Relaxed structures from a DFT study of a Ga dangling bond (backed by three N) near the interface of Al2SiO5 on GaN(0001)

They can include metastable forms and reference structures, such as a clean host or a free molecule. Learned potentials proposed many of the starting structures, and made any amorphous part.

A reaction's end (Al30Ga75H5N75O76Si15, charge +1), relaxed in r2SCAN:
276
Lattice="11.4785 0 0 -0.4415 11.47 0 0.5053 -0.5656 23.5528" pbc="T T T"
N 3.588 0.921 0.029
N 7.234 8.605 0.05
N 0.99 10.133 0.037
N 0.473 1.66 0.066
N 2.698 3.961 0.085
N 8.075 5.549 0.078
N 10.278 7.842 0.059
N 9.379 10.868 0.081
Ga 8.456 0.715 0.512
Ga 5.384 1.494 0.496
Ga 3.635 7.528 0.544
Ga 7.571 3.733 0.56
Ga 4.511 4.511 0.577
Ga 1.416 5.291 0.628
Ga 9.877 6.001 0.609
Ga 6.696 6.822 0.627
Ga 5.844 9.829 0.57
Ga 2.813 10.553 0.592
Ga 2.248 2.191 0.691
Ga 10.694 3.001 0.66
Ga 0.581 8.328 0.654
Ga 8.936 9.076 0.726
Ga -0.332 11.375 0.721
N 8.47 0.683 2.49
N 5.396 1.444 2.478
N 7.597 3.739 2.523
N 3.615 7.557 2.537
N 5.845 9.878 2.534
N 2.294 2.19 2.616
N 10.692 2.977 2.602
N 4.511 4.495 2.55
N 1.427 5.292 2.581
N 9.827 6.036 2.569
N 6.723 6.808 2.585
N 0.561 8.33 2.588
N 8.947 9.097 2.643
N 2.756 10.616 2.555
N -0.346 11.376 2.639
Ga 6.712 0.185 3.17
Ga 3.645 0.922 3.195
Ga 8.911 2.466 3.175
Ga 5.832 3.226 3.164
Ga 2.752 3.995 3.192
Ga 11.143 4.766 3.216
Ga 8.047 5.524 3.181
Ga 4.945 6.284 3.169
Ga 1.882 7.059 3.232
Ga 10.274 7.812 3.231
Ga 7.155 8.591 3.206
Ga 4.077 9.337 3.176
Ga 1.003 10.111 3.235
Ga 9.351 10.894 3.228
Ga 0.531 1.698 3.251
N 6.718 0.183 5.135
N 8.924 2.464 5.135
N 5.833 3.229 5.127
N 8.05 5.523 5.143
N 4.946 6.288 5.13
N 4.07 9.349 5.143
N 3.631 0.93 5.157
N 0.539 1.695 5.199
N 2.743 3.988 5.154
N 11.144 4.759 5.165
N 1.868 7.061 5.181
N 10.269 7.828 5.182
N 7.156 8.593 5.163
N 0.988 10.119 5.186
N 9.365 10.891 5.178
Ga 11.577 -0.09 5.824
Ga 8.48 0.691 5.789
Ga 5.391 1.454 5.777
Ga 2.313 2.209 5.808
Ga 10.688 2.977 5.785
Ga 7.597 3.737 5.764
Ga 4.51 4.509 5.768
Ga 1.433 5.27 5.792
Ga 9.818 6.035 5.776
Ga 6.707 6.795 5.759
Ga 3.644 7.565 5.791
Ga 0.557 8.341 5.826
Ga 8.926 9.098 5.79
Ga 5.826 9.868 5.782
Ga 2.755 10.618 5.814
N 8.49 0.693 7.746
N 5.38 1.461 7.732
N 10.695 2.979 7.742
N 7.599 3.735 7.724
N 4.502 4.512 7.725
N 1.435 5.275 7.744
N 9.83 6.039 7.726
N 6.701 6.792 7.714
N 3.645 7.562 7.743
N 5.82 9.872 7.743
N 11.571 -0.092 7.795
N 2.306 2.205 7.784
N 0.567 8.358 7.789
N 8.93 9.097 7.756
N 2.745 10.615 7.785
Ga 6.712 0.196 8.343
Ga 8.049 5.535 8.305
Ga 7.143 8.574 8.331
Ga 3.638 0.921 8.406
Ga 0.524 1.701 8.389
Ga 8.934 2.478 8.369
Ga 5.819 3.249 8.355
Ga 2.753 4.007 8.386
Ga 11.153 4.761 8.355
Ga 4.944 6.279 8.397
Ga 1.891 7.055 8.386
Ga 10.275 7.822 8.354
Ga 4.063 9.326 8.418
Ga 9.351 10.882 8.399
Ga 0.991 10.14 8.468
N 8.071 5.551 10.239
N 6.707 0.222 10.282
N 8.947 2.494 10.341
N 5.811 3.265 10.309
N 11.166 4.762 10.314
N 1.896 7.054 10.323
N 10.298 7.819 10.316
N 7.131 8.562 10.276
N 3.634 0.912 10.384
N 0.501 1.7 10.362
N 2.741 4.009 10.361
N 4.94 6.259 10.366
N 4.063 9.297 10.379
N 9.313 10.879 10.395
N 0.979 10.176 10.498
Ga 7.592 3.795 10.842
Ga 5.395 1.472 10.927
Ga 2.289 2.21 10.876
Ga 9.827 6.035 10.856
Ga 6.715 6.775 10.893
Ga 0.588 8.325 10.938
Ga 8.899 9.04 10.874
Ga 5.831 9.877 10.866
Ga 11.493 -0.052 11.043
Ga 8.436 0.725 10.954
Ga 10.699 3.013 10.976
Ga 4.497 4.506 11.043
Ga 1.435 5.302 10.962
Ga 3.639 7.52 11.114
Ga 2.818 10.592 11.125
H 8.949 8.749 12.414
O 6.128 10.219 12.601
O 2.238 2.108 12.741
O 7.564 3.834 12.697
O 9.794 5.695 12.713
O 6.883 6.452 12.696
O 0.957 8.17 12.744
O 8.337 1.072 12.849
O 5.453 1.794 12.796
O 11.084 0.397 12.917
O 11.095 3.168 12.891
O 4.172 4.154 12.919
O 1.199 5.449 12.87
O 3.587 7.083 12.897
O 3.36 10.426 12.891
H 8.407 9.588 13.081
Al 7.095 2.269 13.407
Al 0.637 1.805 13.512
Al 11.145 4.845 13.493
Al 8.194 5.411 13.502
Al 3.866 2.237 13.601
Al 2.181 6.64 13.799
Al 9.546 0.308 13.921
O 8.193 10.039 13.995
Si 6.374 10.031 14.133
Si 0.567 8.803 14.174
Al 6.358 7.025 14.312
O 1.334 10.198 14.412
Si 2.873 10.792 14.373
Si 4.291 4.747 14.455
O 10.495 8.842 14.453
O 3.435 0.891 14.628
O 8.127 7.042 14.677
O 5.912 8.62 14.699
O 5.588 5.566 14.843
O 8.763 4.476 14.878
Al 8.916 8.547 15.033
O 7.093 2.405 15.075
O 4.089 3.239 15.139
O 2.975 5.515 15.108
O 1.182 7.537 15.076
O 6.514 -0.297 15.176
O 0.756 1.728 15.188
O 11.195 5.262 15.273
O 9.683 0.769 15.529
O 3.563 10.287 15.835
Si 9.763 4.766 16.038
Al 0.131 6.749 16.431
O 8.618 9.412 16.429
Al 1.057 0.834 16.574
Si 6.659 2.446 16.574
Al 5.618 -0.353 16.676
O 5.292 1.523 16.827
Al 3.613 2.417 16.765
O 0.761 10.584 16.849
O 10.122 3.379 16.856
O 1.79 3.521 16.96
Al 2.803 5.063 16.985
O 9.68 6.125 16.959
Al 9.487 1.435 17.076
O 6.603 3.902 17.213
O 2.683 0.985 17.297
O 11.139 8.171 17.331
O 1.474 6.191 17.433
Al 2.649 10.644 17.383
O 7.741 1.596 17.517
Al 0.258 3.252 17.71
O 3.896 6.612 17.691
O 6.716 6.793 17.735
O 4.017 3.893 17.761
O 6.519 10.153 17.789
O 11.324 1.401 17.891
Si 0.379 9.429 17.942
Si 8.137 9.758 17.885
O 2.01 9.056 18.175
O 4.194 10.817 18.219
O 9.338 -0.233 18.312
Al 8.428 6.724 18.258
Si 5.324 6.907 18.527
Al 2.428 7.338 18.465
Al 5.573 4.089 18.603
O 8.459 8.453 18.794
O 11.328 4.111 19.162
Al 5.412 10.075 19.239
O 11.226 10.192 19.18
Al 10.761 0.166 19.277
O 9.186 2.527 19.344
O 8.826 5.292 19.276
O 4.949 8.312 19.265
Al 7.552 1.722 19.388
O 6.216 2.822 19.637
Si 9.763 4.063 19.646
O 5.389 5.593 19.551
O 7.055 0.093 19.988
O 2.06 6.959 20.058
O 10.687 0.903 20.926
O 5.336 10.017 21.095
O 1.734 -0.383 21.288
O 7.703 2.001 21.322
O 1.426 2.56 21.302
O 10.116 3.774 21.273
O 2.324 4.723 21.306
O 9.377 7.304 21.291
O 6.35 7.499 21.343
O 8.029 9.851 21.329
O 4.622 2.628 21.407
O 0.226 8.639 21.445
O 2.923 9.036 21.362
Si 6.256 2.942 21.507
O 6.71 4.486 21.499
Al 5.673 5.874 21.512
O 0.256 6.008 21.46
Si 2.425 6.35 21.499
O 4.054 6.675 21.502
Al 4.601 8.432 21.548
Si 6.743 10.796 21.486
Al 9.453 2.121 21.595
Al 0.459 4.223 21.561
Al 7.924 8.138 21.707
Al 0.845 0.988 21.767
Al 3.056 3.205 21.79
Si 1.512 9.583 21.814
Si 10.863 7.307 21.852
H 4.044 0.356 22.561
H 8.535 4.993 22.61
H 9.89 10.226 22.614
N 7.178 -0.344 23.257
N 6.323 2.687 23.41
N 2.311 6.518 23.369
N 9.469 1.925 23.465
N 11.69 4.161 23.508
N 5.475 5.714 23.531
N 4.625 8.732 23.503

A reaction's end (Al30Ga75H5N75O76Si15, charge +1), relaxed in r2SCAN:
276
Lattice="11.4785 0 0 -0.4415 11.47 0 0.5053 -0.5656 23.5528" pbc="T T T"
N 3.587 0.925 0.029
N 7.236 8.609 0.049
N 0.993 10.139 0.035
N 0.472 1.665 0.064
N 2.698 3.966 0.082
N 8.073 5.554 0.08
N 10.279 7.847 0.06
N 9.38 10.872 0.078
Ga 8.455 0.721 0.505
Ga 5.384 1.496 0.496
Ga 3.637 7.533 0.543
Ga 7.57 3.736 0.557
Ga 4.509 4.518 0.579
Ga 1.416 5.295 0.625
Ga 9.876 6.004 0.608
Ga 6.695 6.828 0.628
Ga 5.846 9.835 0.568
Ga 2.814 10.558 0.593
Ga 2.247 2.196 0.69
Ga 10.688 3.006 0.652
Ga 0.584 8.332 0.651
Ga 8.937 9.082 0.725
Ga -0.333 11.38 0.718
N 8.468 0.688 2.485
N 5.396 1.448 2.479
N 7.595 3.742 2.522
N 3.616 7.561 2.535
N 5.845 9.882 2.532
N 2.293 2.195 2.614
N 10.688 2.981 2.596
N 4.511 4.5 2.551
N 1.427 5.296 2.579
N 9.825 6.04 2.568
N 6.721 6.812 2.584
N 0.561 8.333 2.585
N 8.945 9.101 2.642
N 2.756 10.62 2.555
N -0.347 11.38 2.636
Ga 6.712 0.189 3.171
Ga 3.645 0.927 3.194
Ga 0.529 1.703 3.246
Ga 8.908 2.468 3.175
Ga 5.83 3.23 3.165
Ga 2.751 4 3.192
Ga 11.142 4.769 3.211
Ga 8.044 5.528 3.181
Ga 4.946 6.288 3.171
Ga 1.883 7.062 3.228
Ga 10.273 7.816 3.227
Ga 7.154 8.595 3.206
Ga 4.078 9.341 3.176
Ga 1.002 10.116 3.231
Ga 9.348 10.9 3.224
N 6.717 0.184 5.137
N 8.92 2.465 5.136
N 5.831 3.231 5.13
N 8.044 5.527 5.142
N 4.946 6.291 5.133
N 4.072 9.352 5.143
N 3.632 0.935 5.156
N 0.538 1.7 5.194
N 2.744 3.992 5.154
N 11.143 4.761 5.159
N 1.869 7.064 5.177
N 10.266 7.831 5.178
N 7.153 8.595 5.162
N 0.986 10.123 5.182
N 9.36 10.895 5.172
Ga 11.571 -0.085 5.816
Ga 8.476 0.693 5.795
Ga 5.392 1.456 5.782
Ga 2.311 2.213 5.805
Ga 10.685 2.98 5.781
Ga 7.595 3.74 5.765
Ga 4.509 4.513 5.772
Ga 1.431 5.273 5.788
Ga 9.814 6.036 5.768
Ga 6.705 6.801 5.766
Ga 3.644 7.568 5.791
Ga 0.556 8.343 5.816
Ga 8.921 9.103 5.786
Ga 5.827 9.869 5.789
Ga 2.756 10.622 5.808
N 5.382 1.461 7.739
N 10.692 2.98 7.736
N 7.596 3.737 7.726
N 4.501 4.518 7.733
N 1.434 5.276 7.74
N 9.824 6.035 7.716
N 6.698 6.799 7.725
N 3.645 7.563 7.741
N 8.924 9.1 7.747
N 11.56 -0.086 7.785
N 8.485 0.691 7.755
N 2.304 2.209 7.78
N 0.567 8.359 7.776
N 5.821 9.87 7.752
N 2.746 10.62 7.775
Ga 11.151 4.762 8.347
Ga 8.045 5.538 8.308
Ga 10.267 7.822 8.331
Ga 6.709 0.192 8.361
Ga 3.635 0.925 8.402
Ga 0.521 1.703 8.383
Ga 8.933 2.48 8.367
Ga 5.817 3.251 8.36
Ga 2.75 4.009 8.389
Ga 4.941 6.286 8.411
Ga 1.891 7.056 8.377
Ga 7.149 8.579 8.352
Ga 4.059 9.328 8.417
Ga 0.986 10.149 8.442
Ga 9.347 10.876 8.408
N 8.065 5.554 10.243
N 6.702 0.212 10.31
N 8.945 2.497 10.337
N 5.808 3.266 10.315
N 11.167 4.76 10.305
N 1.896 7.057 10.319
N 10.291 7.813 10.273
N 7.144 8.568 10.306
N 3.629 0.918 10.379
N 0.5 1.702 10.355
N 2.739 4.013 10.367
N 4.932 6.271 10.39
N 4.054 9.302 10.372
N 9.309 10.868 10.406
N 0.969 10.187 10.454
Ga 7.592 3.798 10.843
Ga 9.83 6.038 10.838
Ga 5.386 1.472 10.932
Ga 2.284 2.213 10.88
Ga 6.714 6.78 10.912
Ga 0.573 8.337 10.864
Ga 8.913 9.028 10.929
Ga 5.827 9.869 10.889
Ga 11.49 -0.049 11.037
Ga 8.439 0.728 10.954
Ga 10.699 3.013 10.971
Ga 4.495 4.509 11.049
Ga 1.428 5.307 10.957
Ga 3.624 7.539 11.13
Ga 2.797 10.595 11.093
H 9.043 8.637 12.439
O 2.232 2.105 12.747
O 7.552 3.846 12.697
O 9.812 5.69 12.695
O 6.882 6.449 12.716
O 0.816 8.236 12.681
O 5.886 10.043 12.667
O 8.303 1.09 12.83
O 5.432 1.802 12.802
O 11.084 0.389 12.91
O 11.098 3.159 12.882
O 4.167 4.18 12.934
O 1.189 5.453 12.871
O 3.524 7.15 12.932
O 3.21 10.418 12.878
H 10.017 8.709 13.321
Al 7.081 2.281 13.404
Al 0.622 1.793 13.521
Al 11.139 4.826 13.498
Al 8.231 5.397 13.506
Al 3.848 2.216 13.615
Al 2.179 6.578 13.843
Al 9.509 0.271 13.895
O 8.178 10.163 13.969
Si 0.542 8.794 14.137
Si 6.501 10.106 14.1
Al 6.418 6.998 14.343
O 10.354 8.809 14.275
Si 2.821 10.777 14.381
Si 4.289 4.737 14.476
O 1.26 10.178 14.47
O 3.414 0.871 14.645
O 8.205 6.929 14.682
O 8.832 4.407 14.845
O 6.407 8.652 14.845
O 5.55 5.606 14.882
O 1.084 7.514 15.029
Al 8.543 8.638 14.959
O 6.43 -0.263 15.116
O 7.081 2.424 15.072
O 4.09 3.227 15.149
O 2.959 5.493 15.132
O 0.79 1.741 15.196
O 11.222 5.226 15.282
O 9.708 0.818 15.483
O 3.531 10.249 15.822
Si 9.789 4.728 16.036
O 8.781 9.395 16.439
Al 0.084 6.72 16.456
Al 5.625 -0.354 16.647
Al 1.088 0.871 16.598
Si 6.682 2.454 16.578
O 5.318 1.527 16.843
Al 3.653 2.411 16.787
O 10.126 3.364 16.894
O 0.772 10.619 16.883
Al 9.51 1.419 17.046
O 1.778 3.523 17.017
Al 2.791 5.053 17.016
O 9.716 6.088 16.969
O 6.62 3.911 17.215
O 2.717 0.992 17.317
O 11.158 8.192 17.292
O 1.471 6.205 17.427
Al 2.661 10.641 17.389
O 7.775 1.616 17.517
O 3.896 6.609 17.69
O 6.725 6.788 17.697
O 6.56 10.151 17.729
Al 0.251 3.254 17.767
O 4.031 3.897 17.764
O 11.34 1.405 17.915
Si 0.383 9.436 17.942
Si 8.181 9.756 17.852
Al 8.433 6.725 18.242
O 2.015 9.062 18.18
O 4.226 10.8 18.19
O 9.36 -0.225 18.289
Si 5.339 6.907 18.505
Al 2.43 7.346 18.462
Al 5.59 4.093 18.607
O 8.456 8.451 18.782
O 11.317 4.126 19.21
O 4.986 8.319 19.23
Al 5.461 10.071 19.208
O 11.212 10.168 19.189
Al 10.771 0.158 19.281
O 8.813 5.307 19.283
Al 7.55 1.718 19.386
O 9.173 2.543 19.416
O 5.412 5.604 19.539
O 6.212 2.813 19.631
Si 9.745 4.086 19.682
O 7.077 0.072 19.953
O 2.063 6.963 20.053
O 10.685 0.904 20.924
O 5.346 10.018 21.075
O 1.731 -0.376 21.283
O 7.673 1.964 21.334
O 1.42 2.566 21.299
O 10.096 3.802 21.306
O 2.328 4.727 21.3
O 9.382 7.31 21.289
O 6.353 7.504 21.342
O 8.037 9.856 21.329
O 4.613 2.614 21.405
O 0.231 8.644 21.447
O 2.927 9.044 21.356
Si 6.244 2.931 21.514
O 6.699 4.475 21.492
Al 5.677 5.879 21.51
O 0.264 6.018 21.462
Si 2.428 6.354 21.496
O 4.058 6.683 21.49
Si 6.749 10.799 21.477
Al 9.436 2.129 21.571
Al 0.455 4.231 21.556
Al 4.605 8.443 21.552
Al 7.928 8.142 21.707
Al 0.84 0.993 21.767
Al 3.053 3.206 21.788
Si 1.516 9.59 21.811
Si 10.867 7.314 21.854
H 4.044 0.361 22.561
H 8.538 4.997 22.612
H 9.89 10.23 22.612
N 7.176 -0.344 23.251
N 6.318 2.691 23.413
N 2.316 6.523 23.365
N 9.464 1.93 23.451
N 11.692 4.168 23.506
N 5.476 5.719 23.527
N 4.627 8.739 23.501

A reaction's end (Al30Ga75H5N75O76Si15, charge +1), relaxed in r2SCAN:
276
Lattice="11.4785 0 0 -0.4415 11.47 0 0.5053 -0.5656 23.5528" pbc="T T T"
N 3.587 0.926 0.032
N 0.993 10.138 0.043
N 0.469 1.666 0.068
N 2.696 3.967 0.088
N 8.074 5.556 0.084
N 10.28 7.849 0.068
N 7.237 8.608 0.054
N 9.38 10.873 0.084
Ga 8.457 0.726 0.501
Ga 5.384 1.496 0.496
Ga 3.637 7.535 0.539
Ga 7.571 3.736 0.551
Ga 4.508 4.518 0.581
Ga 1.418 5.298 0.631
Ga 9.876 6.008 0.613
Ga 6.695 6.828 0.629
Ga 5.847 9.835 0.567
Ga 2.816 10.557 0.59
Ga 2.245 2.196 0.69
Ga 10.686 3.007 0.65
Ga 0.584 8.333 0.658
Ga 8.936 9.083 0.729
Ga -0.332 11.381 0.721
N 8.47 0.689 2.488
N 5.395 1.447 2.481
N 7.596 3.743 2.521
N 3.614 7.562 2.539
N 5.846 9.881 2.537
N 2.292 2.194 2.617
N 10.688 2.983 2.599
N 4.509 4.5 2.555
N 1.426 5.296 2.586
N 9.825 6.042 2.577
N 6.722 6.813 2.591
N 0.559 8.334 2.595
N 8.946 9.101 2.65
N 2.756 10.62 2.557
N -0.348 11.38 2.643
Ga 6.712 0.19 3.167
Ga 3.643 0.926 3.193
Ga 0.528 1.704 3.246
Ga 8.909 2.471 3.171
Ga 5.831 3.23 3.16
Ga 2.75 3.999 3.192
Ga 11.142 4.769 3.214
Ga 8.045 5.527 3.181
Ga 4.943 6.289 3.169
Ga 1.883 7.063 3.232
Ga 10.273 7.818 3.235
Ga 7.155 8.595 3.208
Ga 4.077 9.341 3.174
Ga 1.004 10.116 3.234
Ga 9.348 10.899 3.228
N 6.716 0.186 5.136
N 8.922 2.467 5.134
N 5.831 3.233 5.126
N 8.047 5.527 5.148
N 4.944 6.291 5.134
N 4.069 9.352 5.145
N 3.629 0.933 5.157
N 0.537 1.7 5.197
N 2.741 3.991 5.156
N 11.141 4.762 5.166
N 1.867 7.064 5.184
N 10.265 7.832 5.194
N 7.156 8.596 5.173
N 0.987 10.122 5.188
N 9.361 10.892 5.185
Ga 11.577 -0.084 5.818
Ga 8.476 0.698 5.785
Ga 5.387 1.459 5.774
Ga 2.311 2.212 5.806
Ga 10.685 2.98 5.783
Ga 7.594 3.738 5.762
Ga 4.507 4.511 5.767
Ga 1.431 5.272 5.791
Ga 9.816 6.035 5.775
Ga 6.703 6.797 5.76
Ga 3.642 7.569 5.791
Ga 0.558 8.344 5.824
Ga 8.922 9.101 5.798
Ga 5.822 9.873 5.78
Ga 2.755 10.622 5.813
N 8.487 0.699 7.745
N 5.376 1.464 7.728
N 10.691 2.979 7.741
N 7.595 3.737 7.723
N 4.498 4.512 7.726
N 1.432 5.275 7.744
N 9.828 6.038 7.732
N 6.695 6.794 7.723
N 3.642 7.564 7.743
N 5.814 9.875 7.745
N 11.57 -0.088 7.793
N 2.303 2.206 7.782
N 0.567 8.359 7.791
N 8.924 9.098 7.791
N 2.742 10.618 7.785
Ga 6.707 0.203 8.342
Ga 8.044 5.532 8.306
Ga 10.287 7.811 8.344
Ga 7.117 8.575 8.328
Ga 3.636 0.925 8.408
Ga 0.524 1.706 8.39
Ga 8.931 2.485 8.373
Ga 5.815 3.25 8.36
Ga 2.749 4.005 8.39
Ga 11.154 4.756 8.357
Ga 4.933 6.276 8.399
Ga 1.892 7.052 8.386
Ga 4.056 9.328 8.422
Ga 9.354 10.906 8.381
Ga 0.99 10.144 8.467
N 8.065 5.549 10.239
N 6.704 0.227 10.27
N 8.943 2.495 10.341
N 5.806 3.266 10.311
N 11.163 4.758 10.313
N 1.891 7.05 10.321
N 10.295 7.821 10.342
N 7.117 8.563 10.314
N 3.631 0.914 10.384
N 0.496 1.697 10.358
N 2.733 4.006 10.362
N 4.928 6.256 10.366
N 4.059 9.295 10.378
N 9.312 10.886 10.416
N 0.972 10.176 10.487
Ga 8.894 9.061 10.671
Ga 5.392 1.471 10.94
Ga 2.282 2.208 10.889
Ga 7.586 3.792 10.855
Ga 9.821 6.013 10.862
Ga 6.696 6.751 10.895
Ga 0.607 8.331 10.944
Ga 5.811 9.9 10.903
Ga 8.416 0.734 10.975
Ga 10.695 3.007 10.986
Ga 1.431 5.298 10.971
Ga 11.505 -0.049 11.064
Ga 4.487 4.5 11.051
Ga 3.631 7.522 11.124
Ga 2.811 10.595 11.12
H 8.523 8.13 12.503
H 9.267 8.26 12.556
O 5.991 10.341 12.613
O 2.221 2.095 12.749
O 7.554 3.843 12.706
O 9.79 5.686 12.716
O 6.895 6.471 12.693
O 0.983 8.174 12.742
O 8.335 1.084 12.839
O 5.447 1.813 12.8
O 11.082 0.375 12.905
O 11.089 3.159 12.889
O 4.154 4.157 12.919
O 1.184 5.448 12.871
O 3.574 7.066 12.897
O 3.291 10.407 12.881
Al 7.098 2.265 13.418
Al 0.609 1.783 13.527
Al 11.138 4.83 13.506
Al 8.19 5.415 13.527
Al 3.854 2.232 13.608
Al 2.164 6.64 13.804
Al 9.498 0.178 13.888
O 8.162 10.041 13.927
Si 6.462 10.073 14.092
Si 0.549 8.805 14.166
Al 6.361 7.044 14.322
O 10.463 8.85 14.344
O 1.318 10.191 14.441
Si 2.862 10.779 14.377
Si 4.284 4.752 14.454
O 3.443 0.878 14.629
O 5.95 8.654 14.642
O 8.135 7.042 14.672
O 5.584 5.576 14.827
O 8.771 4.47 14.886
Al 8.844 8.641 14.906
O 7.112 2.418 15.083
O 4.089 3.24 15.139
O 2.966 5.514 15.111
O 1.138 7.529 15.07
O 6.528 -0.282 15.163
O 0.776 1.736 15.198
O 11.202 5.237 15.279
O 9.709 0.745 15.468
O 3.564 10.274 15.83
Si 9.772 4.747 16.048
Al 0.104 6.745 16.446
O 8.673 9.356 16.415
Al 5.636 -0.371 16.646
Al 1.083 0.85 16.588
Si 6.685 2.449 16.582
O 5.32 1.523 16.833
Al 3.651 2.41 16.769
O 10.112 3.361 16.869
O 0.777 10.6 16.871
Al 9.502 1.37 17.019
O 1.775 3.523 16.989
Al 2.788 5.053 16.989
O 9.706 6.108 16.97
O 6.618 3.904 17.223
O 2.711 0.99 17.303
O 11.153 8.18 17.342
O 1.47 6.195 17.43
Al 2.669 10.643 17.385
O 7.783 1.613 17.526
Al 0.242 3.25 17.729
O 3.897 6.614 17.693
O 6.716 6.792 17.724
O 4.024 3.896 17.755
Si 8.16 9.735 17.848
O 6.544 10.137 17.761
O 11.324 1.397 17.894
Si 0.393 9.435 17.952
Al 8.432 6.731 18.24
O 2.025 9.061 18.181
O 4.223 10.809 18.202
O 9.365 -0.249 18.266
Si 5.328 6.908 18.523
Al 2.426 7.339 18.458
Al 5.578 4.091 18.604
O 8.464 8.45 18.795
O 11.313 4.117 19.179
Al 5.446 10.072 19.221
O 11.24 10.19 19.196
Al 10.765 0.157 19.27
O 8.816 5.309 19.282
O 4.968 8.313 19.27
Al 7.546 1.723 19.389
O 9.168 2.543 19.45
O 6.207 2.816 19.638
O 5.394 5.596 19.552
Si 9.754 4.09 19.676
O 7.085 0.076 19.963
O 2.066 6.966 20.056
O 10.686 0.902 20.918
O 5.347 10.025 21.086
O 1.741 -0.372 21.299
O 7.666 1.966 21.347
O 1.417 2.568 21.31
O 10.114 3.814 21.303
O 2.327 4.728 21.31
O 9.384 7.303 21.3
O 6.355 7.499 21.349
O 8.039 9.854 21.341
O 4.611 2.613 21.415
O 2.926 9.043 21.366
Al 9.436 2.139 21.549
Si 6.242 2.932 21.515
O 6.7 4.476 21.502
Al 5.673 5.875 21.509
O 0.278 6.025 21.473
Si 2.422 6.356 21.498
O 4.054 6.68 21.505
Al 4.607 8.438 21.536
O 0.228 8.65 21.454
Si 6.753 10.802 21.481
Al 0.46 4.234 21.571
Al 7.929 8.139 21.707
Al 0.835 0.993 21.767
Al 3.051 3.207 21.793
Si 1.517 9.592 21.817
Si 10.87 7.317 21.861
H 4.042 0.362 22.564
H 8.541 5.004 22.616
H 9.891 10.229 22.618
N 7.178 -0.343 23.258
N 9.466 1.934 23.442
N 6.315 2.692 23.421
N 2.315 6.524 23.374
N 11.692 4.172 23.518
N 5.476 5.718 23.535
N 4.629 8.739 23.501
